Relaxed structures: F-43m ZrCoBi(100) on Pnma BaCeO3(010)

2 cells of ZrCoBi(100) on 1 of BaCeO3(010), with [001] along [100]; the film is strained by +1.1% and +0.7% in the plane and −0.3% along its normal. The learned potential PET-MAD placed the film on the substrate, for up to three pairs of terminations. DFT then relaxed up to 6 Å on each side of the interface, with the rest of the substrate held and the rest of the film rigid, and the same atoms of each slab alone.

The interface (10 Ba, 16 Bi, 10 Ce, 16 Co, 30 O and 16 Zr atoms), relaxed in r2SCAN+rVV10:
98
Lattice="6.2092 0 0 0 6.2326 0 0 0 60.48" pbc="T T F"
Ba 5.971 3.268 7.614
O 3.321 3.578 7.573
O 0.221 5.765 7.573
Ba 2.868 6.078 7.617
O 4.304 1.198 9.326
O 1.199 1.917 9.328
Ce 6.197 0.03 9.67
Ce 3.092 3.086 9.67
O 5.048 4.304 9.932
O 1.945 5.045 9.934
O 6.076 0.482 11.892
O 2.976 2.635 11.893
Ba 0.153 3.139 11.924
Ba 3.259 6.213 11.926
O 4.842 4.493 13.73
O 1.737 4.856 13.73
Ce 0 0 14.103
Ce 3.105 3.116 14.103
O 4.472 1.377 14.476
O 1.368 1.74 14.476
Ba 2.965 0.041 16.294
Ba 6.07 3.075 16.294
O 3.206 3.612 16.294
O 0.101 5.737 16.294
O 4.472 1.377 18.112
O 1.368 1.74 18.112
Ce 0 0 18.485
Ce 3.105 3.116 18.485
O 4.842 4.493 18.858
O 1.737 4.856 18.858
O 6.108 0.496 20.677
O 3.003 2.62 20.677
Ba 0.14 3.158 20.677
Ba 3.244 6.191 20.677
O 4.842 4.493 22.495
O 1.737 4.856 22.495
Ce 3.115 3.117 22.86
Ce 0.007 6.229 22.864
O 4.521 1.413 23.182
O 1.406 1.706 23.229
Ba 3.009 0.046 25.03
Ba 6.072 3.065 24.966
O 3.289 3.624 25.113
O 6.188 5.714 25.147
O 4.625 1.524 26.66
O 1.404 1.779 26.668
Ce 0.043 0.091 27.229
Ce 3.084 3.051 27.208
O 2.036 5.194 27.31
O 4.789 4.506 28.169
Co 2.954 5.779 28.865
Bi 4.725 1.127 30.182
Zr 4.705 4.275 30.192
Bi 1.575 4.033 30.287
Zr 1.638 0.96 30.362
Co 3.192 2.553 31.84
Co 0.063 5.705 31.801
Zr 4.739 1.002 33.328
Bi 4.752 4.119 33.337
Bi 1.635 1.008 33.382
Zr 1.651 4.128 33.353
Co 0.092 2.565 34.884
Co 3.196 5.681 34.884
Zr 1.644 1.007 36.421
Bi 4.749 1.007 36.421
Bi 1.644 4.123 36.421
Zr 4.749 4.123 36.421
Co 3.196 2.565 37.959
Co 0.092 5.681 37.959
Bi 1.644 1.007 39.496
Zr 4.749 1.007 39.496
Zr 1.644 4.123 39.496
Bi 4.749 4.123 39.496
Co 0.092 2.565 41.034
Co 3.196 5.681 41.034
Zr 1.644 1.007 42.571
Bi 4.749 1.007 42.571
Bi 1.644 4.123 42.571
Zr 4.749 4.123 42.571
Co 3.196 2.565 44.109
Co 0.092 5.681 44.109
Bi 1.644 1.007 45.646
Zr 4.749 1.007 45.646
Zr 1.644 4.123 45.646
Bi 4.749 4.123 45.646
Co 0.092 2.565 47.184
Co 3.196 5.681 47.184
Bi 4.743 1.008 48.668
Bi 1.644 4.13 48.667
Zr 1.636 1.012 48.77
Zr 4.75 4.121 48.771
Co 3.193 2.571 50.222
Co 0.091 5.685 50.226
Zr 4.888 1.159 51.628
Zr 1.496 3.979 51.625
Bi 1.779 0.872 51.968
Bi 4.6 4.274 51.971
Co 0.081 2.567 52.937

The strained slab of F-43m ZrCoBi(100) alone (16 Bi, 16 Co and 16 Zr atoms), relaxed in r2SCAN+rVV10:
48
Lattice="6.2092 0 0 0 6.2326 0 0 0 38.4" pbc="T T F"
Co 3.205 5.667 7.321
Bi 4.912 1.148 8.269
Bi 1.496 3.955 8.27
Zr 1.793 0.85 8.578
Zr 4.615 4.253 8.577
Co 3.205 2.551 10.012
Co 0.101 5.668 10.014
Zr 4.743 0.981 11.463
Zr 1.666 4.124 11.463
Bi 1.642 1.005 11.562
Bi 4.767 4.1 11.561
Co 0.1 2.552 13.049
Co 3.205 5.668 13.049
Zr 1.652 0.994 14.586
Bi 4.757 0.994 14.586
Bi 1.652 4.11 14.586
Zr 4.757 4.11 14.586
Co 3.205 2.552 16.124
Co 0.1 5.668 16.124
Bi 1.652 0.994 17.661
Zr 4.757 0.994 17.661
Zr 1.652 4.11 17.661
Bi 4.757 4.11 17.661
Co 0.1 2.552 19.199
Co 3.205 5.668 19.199
Zr 1.652 0.994 20.736
Bi 4.757 0.994 20.736
Bi 1.652 4.11 20.736
Zr 4.757 4.11 20.736
Co 3.205 2.552 22.274
Co 0.1 5.668 22.274
Bi 1.652 0.994 23.811
Zr 4.757 0.994 23.811
Zr 1.652 4.11 23.811
Bi 4.757 4.11 23.811
Co 0.1 2.552 25.349
Co 3.205 5.668 25.349
Bi 4.752 0.995 26.833
Bi 1.652 4.117 26.832
Zr 1.644 1 26.935
Zr 4.758 4.109 26.937
Co 3.201 2.558 28.387
Co 0.099 5.672 28.391
Zr 4.896 1.146 29.793
Zr 1.504 3.966 29.79
Bi 1.787 0.859 30.133
Bi 4.609 4.261 30.136
Co 0.089 2.555 31.103

The interface (10 Ba, 16 Bi, 10 Ce, 16 Co, 30 O and 16 Zr atoms), relaxed in r2SCAN+rVV10:
98
Lattice="6.2092 0 0 0 6.2326 0 0 0 60.48" pbc="T T F"
Ce 3.08 3.145 7.469
O 1.5 4.64 7.459
O 4.603 4.708 7.452
Ce 6.184 6.206 7.47
O 1.541 1.547 7.826
O 4.648 1.566 7.824
Ba 3.062 0.01 9.52
Ba 6.165 3.111 9.517
O 3.13 3.499 9.616
O 0.017 5.848 9.616
O 4.423 1.337 11.497
O 1.32 1.777 11.493
Ce 0 0 11.811
Ce 3.105 3.116 11.811
O 4.842 4.493 12.184
O 1.737 4.856 12.184
O 6.108 0.496 14.002
O 3.003 2.62 14.002
Ba 0.14 3.158 14.002
Ba 3.244 6.191 14.002
O 4.842 4.493 15.82
O 1.737 4.856 15.82
Ce 0 0 16.193
Ce 3.105 3.116 16.193
O 4.472 1.377 16.567
O 1.368 1.74 16.567
Ba 2.965 0.041 18.385
Ba 6.07 3.075 18.385
O 3.206 3.612 18.385
O 0.101 5.737 18.385
O 4.472 1.377 20.203
O 1.368 1.74 20.203
Ce 0 0 20.576
Ce 3.105 3.116 20.576
O 4.842 4.493 20.949
O 1.737 4.856 20.949
Ba 3.264 6.196 22.743
O 6.088 0.465 22.791
O 3.002 2.624 22.779
Ba 0.151 3.143 22.756
O 1.869 4.936 24.632
O 4.951 4.365 24.728
Ce 3.092 3.096 24.96
Ce 0.004 6.225 24.997
O 1.287 1.824 25.313
O 4.385 1.301 25.354
Ba 6.02 3.184 27.031
Ba 2.875 6.227 27.038
O 0.3 5.695 27.067
O 3.135 3.48 27.22
Co 2.844 3.329 28.999
Bi 1.09 1.723 30.228
Bi 4.439 5.102 30.269
Zr 1.334 4.825 30.449
Zr 4.18 1.99 30.5
Co 2.744 0.283 31.927
Co 5.884 3.417 31.926
Zr 1.221 1.866 33.401
Zr 4.297 4.954 33.41
Bi 4.324 1.839 33.483
Bi 1.196 4.98 33.471
Co 5.864 0.293 34.975
Co 2.759 3.409 34.975
Bi 1.207 1.851 36.513
Zr 4.311 1.851 36.513
Zr 1.207 4.968 36.513
Bi 4.311 4.968 36.513
Co 2.759 0.293 38.05
Co 5.864 3.409 38.05
Zr 1.207 1.851 39.588
Bi 4.311 1.851 39.588
Bi 1.207 4.968 39.588
Zr 4.311 4.968 39.588
Co 5.864 0.293 41.125
Co 2.759 3.409 41.125
Bi 1.207 1.851 42.663
Zr 4.311 1.851 42.663
Zr 1.207 4.968 42.663
Bi 4.311 4.968 42.663
Co 2.759 0.293 44.2
Co 5.864 3.409 44.2
Zr 1.207 1.851 45.738
Bi 4.311 1.851 45.738
Bi 1.207 4.968 45.738
Zr 4.311 4.968 45.738
Co 5.864 0.293 47.275
Co 2.759 3.409 47.275
Bi 1.207 1.858 48.758
Bi 4.306 4.969 48.759
Zr 4.313 1.85 48.863
Zr 1.199 4.973 48.862
Co 2.756 0.299 50.314
Co 5.863 3.413 50.318
Zr 1.058 1.708 51.716
Zr 4.451 5.119 51.719
Bi 4.163 2.002 52.062
Bi 1.342 4.833 52.06
Co 5.853 0.296 53.029
